Relaxed point defects in BiZrO4 (P-1)

Each is one defect in a periodic cell, named by the atoms that it adds and removes. Nearby atoms may have rearranged, and its site needn't be the most stable one. Unless it was free, the lattice is the bulk crystal's, which may come from another functional.

One Bi vacancy (Bi11O48Zr12, charge +1), loosely relaxed in r2SCAN:
71
Lattice="-5.3689 0.985 -7.7938 5.8971 -7.8208 -0.061 -4.8389 -8.4836 7.3844" pbc="T T T"
O 0.31 -6.608 -6.631
Bi -3.911 -0.129 -6.608
O -2.917 -2.33 -6.401
O -0.424 -3.921 -5.357
Zr -6.643 -1.953 -5.296
Zr -0.861 -5.871 -5.164
O -1.918 -7.842 -5.107
O -2.845 -4.853 -4.761
O -4.958 -0.862 -4.757
O -1.555 -9.775 -3.437
O 0.243 -5.838 -3.396
Zr -3.258 -8.469 -3.294
O -5.275 -5.569 -3.325
O -2.183 -2.399 -3.332
Zr -3.684 -0.871 -3.054
O -2.641 -6.579 -2.774
Zr -3.523 -4.582 -2.804
O -4.102 -10.517 -2.717
O 2.929 -6.673 -2.661
Zr 1.797 -4.658 -2.711
O -4.642 -2.803 -2.567
O -4.954 -8.132 -2.016
O 0.546 -8.327 -1.819
O -1.447 -12.005 -1.674
Bi -5.904 -9.989 -1.684
Bi -0.553 -10.142 -1.542
O -1.843 -4.323 -1.463
Bi -0.993 -2.428 -1.414
Bi -0.876 -6.519 -1.32
Bi -6.269 -6.333 -1.292
O -7.691 -8.805 -1.208
O -4.087 -13.028 -1.135
O -2.249 -8.801 -1.051
O 3.382 -8.796 -1.148
O -4.392 -5.07 -0.875
O 0.935 -5.152 -0.764
O -5.171 -9.852 0.295
O 0.101 -10.268 0.416
O 3.274 -6.562 0.63
O -0.193 -2.455 0.551
O -7.541 -6.9 0.732
O -2.137 -6.598 0.747
Bi -3.314 -8.835 0.906
Bi 1.841 -8.917 1.034
O -2.489 -10.74 1.114
Bi -3.682 -5.204 1.063
O -4.696 -7.166 1.211
Bi 1.58 -5.258 1.206
O -2.832 -3.275 1.159
O 0.483 -7.093 1.469
O 0.329 -12.665 1.849
Zr -0.874 -10.966 2.24
Zr -5.99 -10.651 2.178
O -0.24 -4.714 2.257
O -1.885 -8.628 2.527
O -7.303 -8.705 2.573
Zr -6.517 -6.697 2.625
O -4.414 -9.447 2.792
O 0.861 -9.762 2.88
Zr -1.114 -6.702 2.869
O -1.853 -12.962 3.03
O -2.762 -5.36 3.053
O 0.664 -14.493 4.142
O -1.567 -10.604 4.219
Zr -3.16 -9.3 4.41
O -4.102 -11.363 4.848
O -2.466 -7.405 4.762
Zr 2.198 -13.345 4.953
O -4.86 -8.992 5.689
O -1.352 -12.877 6.004
Bi -0.329 -15.174 6.23

One Bi vacancy (Bi11O48Zr12, charge +3), loosely relaxed in r2SCAN:
71
Lattice="-5.3689 0.985 -7.7938 5.8971 -7.8208 -0.061 -4.8389 -8.4836 7.3844" pbc="T T T"
Bi -3.991 -0.267 -6.711
O -2.961 -2.437 -6.436
O 0.551 -6.279 -6.206
Zr -6.596 -2.101 -5.35
O -1.814 -7.886 -5.035
Zr -1.062 -5.939 -4.887
O -2.8 -4.792 -4.739
O -5.019 -0.946 -4.695
O -1.72 -10.138 -3.536
O -5.313 -5.599 -3.359
O -2.252 -2.409 -3.385
Zr -3.171 -8.484 -3.308
O 0.109 -5.737 -3.198
Zr -3.695 -0.799 -3.144
O -2.459 -6.47 -2.88
Zr -3.589 -4.453 -2.839
O -4.081 -10.438 -2.665
O 2.915 -6.644 -2.681
Zr 1.864 -4.599 -2.672
O -4.666 -2.711 -2.476
O 0.785 -2.847 -2.28
O -4.95 -8.052 -2.11
O 0.528 -8.156 -1.785
Bi -5.872 -9.999 -1.652
O -1.4 -12.023 -1.627
Bi -0.598 -10.054 -1.559
Bi -6.256 -6.416 -1.47
O -1.947 -4.336 -1.512
Bi -1.087 -2.387 -1.452
O -7.411 -8.558 -1.379
O -2.036 -8.536 -1.387
Bi -0.935 -6.522 -1.36
O 3.304 -8.774 -1.225
O -4.042 -12.876 -1.063
O -4.532 -5.201 -0.942
O 0.818 -5.325 -0.789
O -5.257 -10.007 0.27
O 0.074 -10.112 0.396
O -7.433 -6.39 0.406
O -1.895 -6.343 0.577
O -0.496 -2.463 0.558
O 3.363 -6.597 0.669
Bi -3.256 -12.923 0.916
Bi 1.952 -8.995 0.945
O -2.359 -11.127 1.083
Bi -3.79 -5.304 1.065
O -4.896 -7.036 1.238
Bi 1.607 -5.307 1.179
O -2.959 -3.401 1.233
O 0.601 -7.177 1.442
O -5.027 -12.382 2.024
O 0.338 -12.494 2.142
Zr -5.911 -10.482 2.086
Zr -0.754 -10.727 2.277
O -0.135 -4.795 2.326
O -7.25 -8.64 2.486
Zr -6.366 -6.736 2.608
Zr -1.07 -6.915 2.701
O -2.251 -13.428 2.797
O 0.975 -9.665 2.869
O -1.701 -8.827 2.85
O -2.768 -5.687 2.96
O -4.611 -9.445 3.148
O -1.701 -11.093 4.202
O 0.635 -14.332 4.298
Zr -3.116 -9.373 4.39
Zr 2.364 -13.181 4.819
O -2.508 -7.366 4.936
O -4.834 -8.926 5.966
O -1.379 -12.97 6.074
Bi -0.36 -15.093 6.154

One Bi vacancy (Bi11O48Zr12, charge -1), loosely relaxed in r2SCAN:
71
Lattice="-5.3689 0.985 -7.7938 5.8971 -7.8208 -0.061 -4.8389 -8.4836 7.3844" pbc="T T T"
Bi -3.964 -0.202 -6.752
O -2.987 -2.437 -6.409
O 0.417 -6.26 -6.242
O -0.251 -3.897 -5.377
Zr -6.583 -2.022 -5.374
O -1.822 -7.859 -5.085
Zr -1.167 -5.896 -4.888
O -4.989 -0.908 -4.694
O -2.831 -4.681 -4.621
O -1.635 -10.03 -3.561
O -5.254 -5.587 -3.373
O -2.17 -2.342 -3.406
Zr -3.183 -8.524 -3.321
O 0.063 -5.767 -3.189
Zr -3.647 -0.786 -3.147
O -2.483 -6.504 -2.881
O 2.838 -6.683 -2.806
O -4.021 -10.52 -2.714
Zr -3.627 -4.453 -2.742
Zr 1.857 -4.695 -2.613
O -4.672 -2.694 -2.534
O 0.814 -2.964 -2.367
O -4.889 -8.167 -2.195
O 0.539 -8.151 -1.758
O -1.347 -11.973 -1.667
Bi -5.828 -10.036 -1.712
Bi -0.592 -10.04 -1.595
O -1.842 -4.341 -1.557
Bi -1.01 -2.395 -1.509
O -7.424 -8.704 -1.371
O -2.041 -8.538 -1.363
Bi -0.957 -6.517 -1.352
Bi -6.199 -6.454 -1.35
O 3.283 -8.907 -1.229
O -3.896 -12.834 -1.047
O -4.378 -5.062 -0.884
O 0.81 -5.382 -0.731
O -5.231 -10.047 0.226
O 0.078 -10.102 0.36
O -0.475 -2.461 0.527
O -7.634 -6.475 0.645
O -1.928 -6.335 0.581
Bi 1.946 -8.923 0.928
O 3.161 -6.632 0.893
Bi -3.298 -12.923 0.951
O -2.382 -11.119 1.063
Bi -3.793 -5.263 1.1
O -4.963 -6.977 1.224
Bi 1.563 -5.312 1.27
O -2.954 -3.354 1.264
O 0.522 -7.178 1.52
O 0.293 -12.462 2.088
Zr -5.898 -10.441 2.057
Zr -0.777 -10.689 2.229
O -0.205 -4.765 2.319
O -7.182 -8.655 2.428
Zr -6.466 -6.676 2.616
O 0.996 -9.694 2.837
O -1.683 -8.816 2.769
Zr -1.107 -6.895 2.808
O -2.286 -13.269 2.866
O -2.772 -5.618 2.965
O -4.501 -9.538 3.081
O 0.617 -14.306 4.231
O -1.6 -11.035 4.172
Zr -3.068 -9.405 4.417
O -2.512 -7.413 4.827
Zr 2.342 -13.32 4.874
O -4.704 -9.069 5.861
O -1.415 -12.932 6.104
Bi -0.336 -15.14 6.227

One Bi vacancy (Bi11O48Zr12, charge -3), loosely relaxed in r2SCAN:
71
Lattice="-5.3689 0.985 -7.7938 5.8971 -7.8208 -0.061 -4.8389 -8.4836 7.3844" pbc="T T T"
Bi -3.959 -0.203 -6.749
O -2.964 -2.407 -6.422
O 0.407 -6.265 -6.206
O -0.289 -3.868 -5.399
Zr -6.594 -2.012 -5.415
O -1.791 -7.87 -5.145
Zr -1.187 -5.891 -4.834
O -4.955 -0.943 -4.733
O -2.826 -4.593 -4.607
O -1.559 -9.988 -3.6
O -5.306 -5.609 -3.364
O -2.076 -2.229 -3.437
Zr -3.124 -8.517 -3.313
O 0.096 -5.736 -3.259
Zr -3.652 -0.828 -3.142
O -2.527 -6.54 -2.99
O -4.014 -10.539 -2.753
O 2.853 -6.711 -2.829
Zr -3.64 -4.586 -2.72
Zr 1.783 -4.747 -2.569
O -4.612 -2.8 -2.581
O -4.861 -8.162 -2.19
Bi -5.81 -10.029 -1.751
O 0.625 -8.276 -1.843
O -1.335 -11.988 -1.674
Bi -0.538 -10.066 -1.654
O -1.878 -4.283 -1.561
Bi -1.007 -2.393 -1.537
O -7.415 -8.705 -1.38
O -2.076 -8.701 -1.394
Bi -6.206 -6.473 -1.357
O 3.292 -8.917 -1.21
Bi -0.976 -6.567 -1.222
O -3.91 -12.859 -0.994
O -4.369 -5.147 -0.84
O 0.943 -5.291 -0.697
O -5.21 -10.027 0.187
O 0.089 -10.12 0.333
O -0.454 -2.478 0.493
O -7.651 -6.455 0.668
O -2.092 -6.377 0.824
Bi 1.937 -8.901 0.923
O 3.149 -6.629 0.927
Bi -3.318 -12.928 1.008
O -2.391 -11.128 1.077
Bi -3.828 -5.273 1.184
O -5.018 -6.976 1.297
Bi 1.569 -5.286 1.288
O -2.979 -3.348 1.255
O 0.474 -7.146 1.494
Zr -5.883 -10.395 2.026
O 0.251 -12.451 2.119
Zr -0.771 -10.64 2.202
O -0.22 -4.756 2.31
O -7.178 -8.628 2.371
Zr -0.618 -14.485 2.603
O -1.699 -8.789 2.725
O 1.011 -9.687 2.832
Zr -1.202 -6.849 2.787
O -2.292 -13.234 2.906
O -4.459 -9.517 3.035
O -2.817 -5.504 3.095
O -1.548 -10.942 4.146
O 0.612 -14.341 4.262
Zr -3.058 -9.405 4.401
O -2.522 -7.43 4.812
Zr 2.312 -13.335 4.942
O -4.002 -11.431 4.985
O -4.707 -9.061 5.837
O -1.335 -12.925 6.018
Bi -0.356 -15.143 6.235

One Bi vacancy (Bi11O48Zr12, charge -5), loosely relaxed in r2SCAN:
71
Lattice="-5.3689 0.985 -7.7938 5.8971 -7.8208 -0.061 -4.8389 -8.4836 7.3844" pbc="T T T"
Bi -3.876 -0.218 -6.743
O -2.757 -2.116 -6.44
O 0.388 -6.22 -6.245
Zr -6.584 -2.003 -5.408
O -1.803 -7.896 -5.116
Zr -1.231 -5.877 -4.901
O -4.923 -0.954 -4.724
O -2.728 -4.512 -4.546
O -1.601 -10.073 -3.604
O 0.07 -5.756 -3.351
O -5.324 -5.659 -3.367
O -2.001 -2.131 -3.428
Zr -3.131 -8.557 -3.308
Zr -3.614 -0.815 -3.145
O -2.597 -6.571 -3.003
O -4.038 -10.567 -2.778
O 2.83 -6.711 -2.755
Zr -3.647 -4.647 -2.767
Zr 1.754 -4.773 -2.588
O -4.574 -2.814 -2.601
O -4.858 -8.197 -2.184
O 0.63 -8.301 -1.857
O -1.332 -12.015 -1.657
Bi -5.8 -10.061 -1.709
Bi -0.508 -10.102 -1.676
O -1.89 -4.292 -1.576
Bi -1.004 -2.411 -1.523
O -2.06 -8.751 -1.423
O -7.396 -8.726 -1.345
Bi -0.956 -6.572 -1.28
Bi -6.205 -6.487 -1.338
O 3.292 -8.938 -1.171
O -3.951 -12.799 -0.987
O 0.915 -5.421 -0.892
O -4.396 -5.104 -0.841
O -5.022 -10.006 0.173
O 0.071 -10.128 0.328
O -0.345 -2.604 0.483
O -7.63 -6.402 0.623
O -2.096 -6.369 0.767
Bi 1.896 -8.826 0.938
O 3.142 -6.725 0.946
Bi -3.316 -12.917 0.999
O -2.394 -11.114 1.121
O -5.043 -6.951 1.241
Bi -3.821 -5.262 1.162
Bi 1.551 -5.127 1.217
O -2.962 -3.361 1.272
O 0.378 -7.215 1.442
O -5.107 -12.296 1.97
Zr -5.837 -10.343 1.995
O 0.265 -12.421 2.116
Zr -0.769 -10.617 2.226
O -7.168 -8.525 2.432
O -0.426 -4.776 2.475
Zr -0.579 -14.439 2.612
Zr -1.16 -6.835 2.714
O 1.002 -9.681 2.839
O -1.71 -8.797 2.792
O -2.293 -13.28 2.881
O -4.449 -9.382 3.05
O -2.947 -5.686 3.076
O -1.543 -10.973 4.166
O 0.569 -14.313 4.297
Zr -3.064 -9.408 4.42
Zr 2.313 -13.355 4.94
O -4.014 -11.427 4.945
O -2.588 -7.46 4.946
O -4.716 -9.084 5.881
O -1.391 -12.926 6.097
Bi -0.391 -15.157 6.316

One Bi vacancy (Bi11O48Zr12, charge -2, atomic moments summing to 0.9 μB), loosely relaxed in r2SCAN:
71
Lattice="-5.3689 0.985 -7.7938 5.8971 -7.8208 -0.061 -4.8389 -8.4836 7.3844" pbc="T T T"
Bi -3.963 -0.201 -6.752
O -2.974 -2.42 -6.405
O 0.415 -6.262 -6.232
O -0.264 -3.882 -5.391
Zr -6.584 -2.018 -5.388
O -1.805 -7.868 -5.103
Zr -1.165 -5.896 -4.86
O -4.978 -0.917 -4.71
O -2.823 -4.653 -4.623
O -1.617 -10.043 -3.582
O -5.277 -5.587 -3.375
O -2.143 -2.313 -3.419
Zr -3.154 -8.522 -3.317
O 0.086 -5.738 -3.225
Zr -3.652 -0.802 -3.143
O -2.502 -6.522 -2.931
O 2.838 -6.691 -2.805
O -4.027 -10.528 -2.734
Zr -3.62 -4.502 -2.739
Zr 1.841 -4.701 -2.602
O -4.651 -2.747 -2.567
O 0.818 -2.951 -2.386
O -4.878 -8.165 -2.201
O 0.584 -8.226 -1.813
O -1.345 -11.988 -1.658
Bi -5.82 -10.03 -1.724
Bi -0.565 -10.061 -1.622
O -1.864 -4.309 -1.544
Bi -1.01 -2.394 -1.518
O -7.422 -8.709 -1.374
O -2.06 -8.632 -1.386
Bi -6.199 -6.455 -1.357
Bi -0.955 -6.538 -1.297
O 3.286 -8.91 -1.225
O -3.909 -12.832 -1.026
O -4.376 -5.088 -0.868
O 0.889 -5.322 -0.721
O -5.222 -10.032 0.215
O 0.081 -10.11 0.35
O -0.467 -2.466 0.515
O -7.642 -6.466 0.644
O -2.016 -6.358 0.72
Bi 1.941 -8.917 0.929
O 3.162 -6.635 0.904
Bi -3.304 -12.923 0.969
O -2.387 -11.119 1.076
Bi -3.81 -5.261 1.132
O -4.993 -6.971 1.243
Bi 1.575 -5.299 1.269
O -2.963 -3.349 1.266
O 0.5 -7.161 1.497
Zr -5.895 -10.423 2.047
O 0.278 -12.454 2.103
Zr -0.774 -10.671 2.224
O -0.205 -4.759 2.306
O -7.181 -8.642 2.412
Zr -6.48 -6.673 2.633
O 1.001 -9.689 2.834
O -1.688 -8.807 2.763
Zr -1.142 -6.874 2.794
O -2.284 -13.263 2.874
O -2.799 -5.585 3.022
O -4.496 -9.517 3.072
O 0.613 -14.314 4.241
O -1.592 -11.015 4.163
Zr -3.066 -9.403 4.415
O -2.525 -7.421 4.833
Zr 2.334 -13.317 4.9
O -4.703 -9.066 5.861
O -1.379 -12.926 6.081
Bi -0.347 -15.139 6.233

One Zr vacancy (Bi12O48Zr11, charge +2), loosely relaxed in r2SCAN:
71
Lattice="-5.3689 0.985 -7.7938 5.8971 -7.8208 -0.061 -4.8389 -8.4836 7.3844" pbc="T T T"
Bi -4.032 -0.203 -6.764
O -2.84 -2.397 -6.529
O 0.58 -6.271 -6.114
Zr -6.644 -2.086 -5.33
O -1.832 -7.883 -5.158
Zr -1.061 -5.946 -4.835
O -2.709 -4.595 -4.704
O -4.998 -1.005 -4.732
O -1.569 -9.845 -3.422
O -5.18 -5.707 -3.396
O -2.152 -2.229 -3.372
Zr -3.163 -8.453 -3.309
Zr 2.134 -8.655 -3.174
O 0.167 -5.698 -3.235
O -2.42 -6.546 -2.974
Zr -3.582 -4.559 -2.792
O -4.012 -10.488 -2.716
O 2.938 -6.683 -2.738
Zr 1.809 -4.459 -2.63
O -4.668 -2.838 -2.557
O 0.605 -2.911 -2.367
O -4.83 -8.065 -2.044
O 0.458 -8.295 -1.858
Bi -5.84 -9.981 -1.751
O -1.434 -12.042 -1.628
Bi -6.335 -6.508 -1.561
Bi -0.56 -10.145 -1.522
O -2.031 -4.278 -1.436
Bi -1.11 -2.344 -1.394
Bi -0.829 -6.437 -1.293
O 3.115 -8.914 -1.168
O -7.214 -8.499 -1.082
O -4.036 -12.901 -1.043
O -2.261 -8.829 -0.994
O -4.604 -5.293 -0.92
O 1.02 -5.208 -0.778
O -5.015 -10.018 0.181
O 0.199 -10.33 0.384
O -7.494 -6.351 0.409
O -0.457 -2.552 0.586
O 3.329 -6.611 0.702
O -2.334 -6.657 0.786
Bi -3.26 -12.902 0.924
Bi 1.928 -8.943 0.912
Bi -3.356 -8.793 0.928
O -2.424 -10.987 1.084
Bi -3.867 -5.207 1.075
Bi 1.639 -5.272 1.194
O -3.008 -3.307 1.218
O -4.871 -7.12 1.285
O 0.577 -7.09 1.451
O -5.06 -12.385 1.938
O 0.279 -12.571 2.097
Zr -6.023 -10.572 2.171
O -1.616 -8.735 2.177
O -0.209 -4.82 2.255
Zr -0.739 -10.737 2.363
O -7.28 -8.625 2.405
O -4.445 -9.456 2.575
Zr -6.489 -6.759 2.68
O -2.246 -13.318 2.793
Zr -1.131 -6.776 2.786
O 0.907 -9.655 2.935
O -2.743 -5.336 3.003
O -1.511 -11.182 4.207
O 0.6 -14.369 4.292
O -2.313 -7.238 4.638
Zr 2.31 -13.294 4.837
O -1.311 -12.968 6.094
Bi -0.432 -15.026 6.196
O -5.035 -8.852 6.241

One Zr vacancy (Bi12O48Zr11, charge +4), loosely relaxed in r2SCAN:
71
Lattice="-5.3689 0.985 -7.7938 5.8971 -7.8208 -0.061 -4.8389 -8.4836 7.3844" pbc="T T T"
Bi -3.95 -0.438 -6.606
O -2.968 -2.454 -6.405
O 0.86 -6.399 -6.286
Zr -6.602 -2.218 -5.201
Zr -0.926 -6.064 -5.072
O -1.868 -7.91 -4.948
O -2.632 -4.77 -4.809
O -4.984 -0.984 -4.733
O -2.316 -2.367 -3.45
O -1.767 -10.086 -3.439
O -5.263 -5.639 -3.363
O -0.161 -6.03 -3.317
Zr -3.272 -8.473 -3.239
Zr 2.19 -8.627 -3.127
O 3.313 -6.908 -2.958
Zr -3.53 -4.474 -2.911
O -4.788 -2.804 -2.657
O -2.781 -6.526 -2.609
O -4.141 -10.374 -2.521
O 0.548 -2.661 -2.475
O -5.099 -8.073 -1.788
O 0.578 -8.193 -1.741
O -1.356 -12.021 -1.618
Bi -6.075 -10.071 -1.615
Bi -0.508 -10.063 -1.511
Bi -6.229 -6.252 -1.495
O -1.963 -4.346 -1.527
Bi -0.937 -6.458 -1.434
Bi -1.12 -2.396 -1.393
O -1.996 -8.583 -1.287
O 3.051 -9.142 -1.17
O -3.872 -12.867 -1.084
O -7.791 -8.773 -1.107
O -4.556 -5.067 -0.887
O 0.638 -5.236 -0.727
O -5.36 -10.013 0.335
O -7.239 -6.338 0.39
O 0.098 -10.184 0.464
O 3.357 -6.744 0.552
O -2.011 -6.473 0.56
O -0.4 -2.359 0.632
Bi -3.465 -8.821 0.805
Bi -3.076 -12.903 0.861
O -2.415 -10.931 0.948
Bi 1.96 -9.02 0.995
Bi 1.639 -5.39 1.077
Bi -3.697 -5.196 1.054
O -2.773 -3.333 1.188
O 0.615 -7.212 1.499
O -4.706 -7.007 1.462
O -4.955 -12.516 1.806
O 0.52 -12.451 2.128
Zr -5.99 -10.791 2.184
O -7.311 -8.588 2.229
Zr -0.792 -10.853 2.346
O -0.081 -4.83 2.281
O -1.93 -8.723 2.546
O -1.885 -12.936 2.615
Zr -1.031 -6.877 2.704
Zr -6.394 -6.628 2.664
O -4.53 -9.488 2.778
O 0.852 -9.688 2.981
O -2.59 -5.463 2.984
O 0.733 -14.136 4.265
O -1.611 -10.588 4.298
Zr -3.31 -9.365 4.435
Zr 2.399 -13.038 4.822
O -2.456 -7.427 4.909
O -5.06 -8.824 5.834
Bi -0.323 -14.857 6.07
O -1.375 -13.021 6.311

One Zr vacancy (Bi12O48Zr11, charge -2), loosely relaxed in r2SCAN:
71
Lattice="-5.3689 0.985 -7.7938 5.8971 -7.8208 -0.061 -4.8389 -8.4836 7.3844" pbc="T T T"
Bi -3.988 -0.208 -6.794
O -2.958 -2.403 -6.468
O 0.502 -6.285 -6.12
O -0.225 -3.931 -5.369
Zr -6.66 -2.088 -5.384
O -1.808 -7.859 -5.182
Zr -1.071 -5.944 -4.805
O -2.718 -4.62 -4.707
O -5.016 -1.014 -4.716
O -1.497 -9.849 -3.515
O -5.153 -5.673 -3.465
O -2.168 -2.255 -3.378
Zr -3.098 -8.495 -3.274
O 0.168 -5.737 -3.215
Zr -3.748 -0.843 -3.146
O -2.426 -6.54 -2.974
Zr -3.6 -4.588 -2.753
O -3.972 -10.538 -2.716
O 2.919 -6.7 -2.725
Zr 1.801 -4.501 -2.593
O -4.637 -2.825 -2.551
O 0.653 -2.912 -2.389
O -4.774 -8.17 -2.057
Bi -5.808 -10.042 -1.753
O 0.574 -8.281 -1.826
O -1.48 -11.959 -1.62
Bi -0.544 -10.105 -1.581
Bi -6.332 -6.561 -1.558
O -1.911 -4.279 -1.52
Bi -1.071 -2.345 -1.441
O -2.093 -8.737 -1.257
O 3.194 -8.875 -1.184
Bi -0.873 -6.489 -1.247
O -7.254 -8.697 -1.129
O -4.024 -12.949 -1.019
O -4.441 -5.195 -0.909
O 0.986 -5.211 -0.75
O -5.136 -10.237 0.193
O 0.163 -10.291 0.365
O -0.443 -2.546 0.54
O -7.591 -6.418 0.619
O 3.321 -6.598 0.695
O -2.262 -6.448 0.832
Bi 1.916 -8.941 0.909
Bi -3.455 -8.794 0.945
Bi -3.282 -12.939 0.979
O -2.441 -11.049 1.148
Bi -3.894 -5.141 1.095
O -2.977 -3.252 1.118
Bi 1.61 -5.286 1.219
O 0.535 -7.088 1.401
O -4.927 -7.001 1.363
O 0.238 -12.493 2.109
Zr -6.019 -10.579 2.139
O -1.543 -8.701 2.281
O -0.195 -4.786 2.277
Zr -0.762 -10.632 2.371
O -7.31 -8.627 2.423
O -4.601 -9.425 2.671
Zr -6.543 -6.73 2.656
Zr -1.194 -6.739 2.79
O -2.316 -13.336 2.881
O 1.008 -9.713 2.905
O -2.76 -5.161 3
O -1.468 -11.216 4.193
O 0.556 -14.353 4.307
O -2.37 -7.189 4.503
Zr 2.336 -13.363 4.83
O -1.322 -13.017 6.099
Bi -0.429 -15.061 6.192
O -4.976 -8.852 6.199

One Zr vacancy (Bi12O48Zr11, charge -4), loosely relaxed in r2SCAN:
71
Lattice="-5.3689 0.985 -7.7938 5.8971 -7.8208 -0.061 -4.8389 -8.4836 7.3844" pbc="T T T"
Bi -4.034 -0.184 -6.898
O -2.984 -2.42 -6.479
O 0.449 -6.257 -6.146
O -0.257 -3.915 -5.388
Zr -6.629 -2.06 -5.381
O -1.802 -7.875 -5.172
Zr -1.15 -5.908 -4.822
O -5.004 -1 -4.708
O -2.736 -4.494 -4.591
O -1.49 -9.852 -3.526
O -5.175 -5.691 -3.438
O -2.07 -2.139 -3.372
Zr -3.102 -8.518 -3.282
O 0.122 -5.752 -3.227
Zr -3.695 -0.795 -3.17
O -2.467 -6.549 -2.997
O 2.854 -6.688 -2.909
O -3.963 -10.538 -2.722
Zr -3.632 -4.609 -2.708
Zr 1.823 -4.588 -2.588
O -4.6 -2.82 -2.57
O 0.675 -3.028 -2.417
O -4.758 -8.17 -2.037
Bi -5.831 -10.035 -1.776
O 0.601 -8.267 -1.829
O -1.386 -11.954 -1.681
Bi -0.508 -10.094 -1.609
Bi -6.341 -6.55 -1.52
O -1.908 -4.27 -1.53
Bi -1.011 -2.362 -1.461
O -2.067 -8.729 -1.285
Bi -0.862 -6.495 -1.277
O 3.213 -8.91 -1.181
O -7.232 -8.663 -1.109
O -3.898 -12.924 -1.022
O -4.439 -5.185 -0.859
O 1.018 -5.32 -0.726
O -5.136 -10.238 0.167
O 0.169 -10.246 0.348
O -0.424 -2.655 0.541
O -7.629 -6.419 0.629
O -2.257 -6.429 0.84
Bi 1.929 -8.901 0.919
Bi -3.466 -8.787 0.906
Bi -3.305 -12.912 0.976
O 3.186 -6.637 0.956
O -2.435 -11.022 1.076
Bi -3.896 -5.147 1.146
O -2.994 -3.25 1.176
Bi 1.582 -5.303 1.283
O -4.941 -7.007 1.365
O 0.477 -7.101 1.458
O 0.203 -12.479 2.068
Zr -6.038 -10.543 2.108
Zr -0.778 -10.616 2.332
O -1.586 -8.69 2.267
O -7.246 -8.645 2.337
O -0.222 -4.799 2.34
Zr -0.691 -14.547 2.611
O -4.537 -9.476 2.633
Zr -1.228 -6.751 2.82
O -2.31 -13.218 2.854
O 0.992 -9.695 2.904
O -2.79 -5.208 3.032
O 0.582 -14.345 4.224
O -1.43 -11.105 4.156
O -2.379 -7.22 4.551
Zr 2.291 -13.404 4.871
O -1.377 -12.913 6.093
Bi -0.409 -15.165 6.261
O -4.813 -9.05 6.262

One Zr vacancy (Bi12O48Zr11, charge +1, atomic moments summing to 0.9 μB), loosely relaxed in r2SCAN:
71
Lattice="-5.3689 0.985 -7.7938 5.8971 -7.8208 -0.061 -4.8389 -8.4836 7.3844" pbc="T T T"
Bi -4.02 -0.199 -6.753
O -2.836 -2.402 -6.502
O 0.538 -6.276 -6.113
Zr -6.663 -2.087 -5.333
O -1.835 -7.876 -5.175
Zr -1.068 -5.954 -4.818
O -2.711 -4.618 -4.702
O -5.004 -1.009 -4.718
O -1.547 -9.8 -3.418
O -5.149 -5.695 -3.448
O -2.152 -2.241 -3.372
Zr -3.172 -8.459 -3.307
O 0.168 -5.704 -3.22
Zr -3.763 -0.848 -3.107
O -2.411 -6.56 -2.959
Zr -3.591 -4.568 -2.771
O -3.996 -10.512 -2.741
O 2.926 -6.694 -2.722
Zr 1.808 -4.455 -2.613
O -4.672 -2.837 -2.558
O 0.613 -2.895 -2.393
O -4.822 -8.117 -2.072
Bi -5.816 -10.007 -1.756
O 0.474 -8.298 -1.83
O -1.477 -12.009 -1.619
Bi -6.349 -6.537 -1.558
Bi -0.568 -10.143 -1.522
O -1.97 -4.283 -1.461
Bi -1.094 -2.348 -1.395
Bi -0.825 -6.43 -1.274
O 3.129 -8.929 -1.172
O -7.246 -8.621 -1.081
O -4.027 -12.917 -1.04
O -2.264 -8.825 -0.982
O -4.518 -5.243 -0.924
O 1.01 -5.175 -0.763
O -4.996 -10.03 0.188
O 0.2 -10.346 0.379
O -7.564 -6.406 0.537
O -0.447 -2.542 0.587
O 3.323 -6.611 0.689
O -2.343 -6.646 0.805
Bi -3.276 -12.915 0.946
Bi 1.926 -8.935 0.896
Bi -3.36 -8.779 0.935
O -2.436 -10.998 1.107
Bi -3.87 -5.18 1.063
Bi 1.643 -5.273 1.206
O -2.993 -3.279 1.176
O -4.879 -7.104 1.28
O 0.559 -7.08 1.408
O -5.073 -12.385 1.954
O 0.267 -12.566 2.087
Zr -6.015 -10.562 2.179
O -1.606 -8.732 2.158
O -0.203 -4.802 2.243
Zr -0.741 -10.725 2.362
O -7.274 -8.638 2.426
O -4.445 -9.437 2.588
Zr -6.523 -6.748 2.662
O -2.277 -13.318 2.836
Zr -1.135 -6.75 2.791
O 0.915 -9.655 2.916
O -2.715 -5.224 2.98
O -1.493 -11.197 4.198
O 0.58 -14.364 4.285
O -2.332 -7.203 4.533
Zr 2.323 -13.331 4.812
O -1.308 -12.978 6.108
Bi -0.425 -15.029 6.192
O -5.025 -8.852 6.224
